Relaxed structures: Fm-3m BaF2(111) on Fd-3m C(111)

1 cell of BaF2(111) on 3 of C(111), with [1-10] along [1-21]; the film is strained by +0.1% and +0.1% in the plane and +0.0% along its normal. The learned potential PET-MAD placed the film on the substrate, for up to three pairs of terminations. DFT then relaxed up to 6 Å on each side of the interface, with the rest of the substrate held and the rest of the film rigid, and the same atoms of each slab alone.

The interface (6 Ba, 42 C, 12 F and 3 H atoms), relaxed in r2SCAN+rVV10:
63
Lattice="0 4.3586 0 -3.7747 -2.1793 0 0 0 50.4" pbc="T T F"
H -3.773 0.726 7.538
H -1.257 0.726 7.538
H -2.515 2.905 7.538
C -3.774 0.726 8.638
C -1.258 0.726 8.638
C -2.516 2.905 8.638
C -3.774 -0.727 9.122
C -2.516 1.452 9.122
C -1.258 3.632 9.122
C -2.516 1.452 10.664
C 0 1.452 10.664
C -1.258 3.632 10.664
C -2.516 0 11.177
C -3.774 2.179 11.177
C -1.258 2.179 11.177
C -2.516 0 12.714
C 0 0 12.714
C -1.258 2.179 12.714
C -2.516 -1.453 13.228
C -1.258 0.726 13.228
C 0 2.906 13.228
C -2.516 -1.453 14.769
C -1.258 0.726 14.769
C 0 2.906 14.769
C -1.258 -0.726 15.282
C -2.516 1.453 15.282
C 0 1.453 15.282
C -1.258 -0.726 16.823
C -2.516 1.453 16.823
C 0 1.453 16.823
C -2.516 0 17.337
C 0 0 17.337
C -1.258 2.179 17.337
C -2.514 0.001 18.888
C -3.773 2.176 18.888
C -1.259 2.18 18.887
C -2.516 -1.45 19.381
C -1.255 0.725 19.383
C -0.002 2.904 19.383
C -3.774 0.745 20.992
C -1.272 0.711 20.991
C -2.494 2.896 20.985
C -3.771 -0.729 21.391
C -2.513 1.452 21.39
C -1.256 3.63 21.427
F -3.769 -0.734 22.912
Ba -2.514 1.442 24.101
F -1.256 3.622 25.05
F -2.514 1.447 26.837
Ba -1.256 3.626 27.73
F -3.772 -0.732 28.621
F -1.256 3.627 30.397
Ba -3.772 -0.732 31.285
F -2.514 1.447 32.174
F -3.772 -0.732 33.95
Ba -2.514 1.447 34.839
F -1.256 3.627 35.727
F -2.514 1.447 37.503
Ba -1.26 3.626 38.402
F -3.772 -0.731 39.309
F -1.257 3.625 41.047
Ba 0 1.444 41.951
F -2.514 1.448 42.772

The strained slab of Fm-3m BaF2(111) alone (6 Ba and 12 F atoms), relaxed in r2SCAN+rVV10:
18
Lattice="0 4.3586 0 -3.7747 -2.1793 0 0 0 33.6" pbc="T T F"
F -3.774 -0.73 7.09
Ba -2.519 1.45 7.908
F -1.258 3.629 8.813
F -2.516 1.454 10.551
Ba -1.257 3.632 11.459
F -3.774 -0.725 12.358
F -1.257 -0.725 14.135
Ba -3.774 -0.725 15.023
F -2.516 1.454 15.911
F -3.774 -0.725 17.688
Ba -2.516 1.454 18.576
F -1.257 -0.725 19.464
F -2.516 1.454 21.241
Ba -1.262 -0.726 22.14
F -3.774 -0.724 23.046
F -1.258 -0.727 24.784
Ba -0.001 1.451 25.689
F -2.515 1.455 26.51
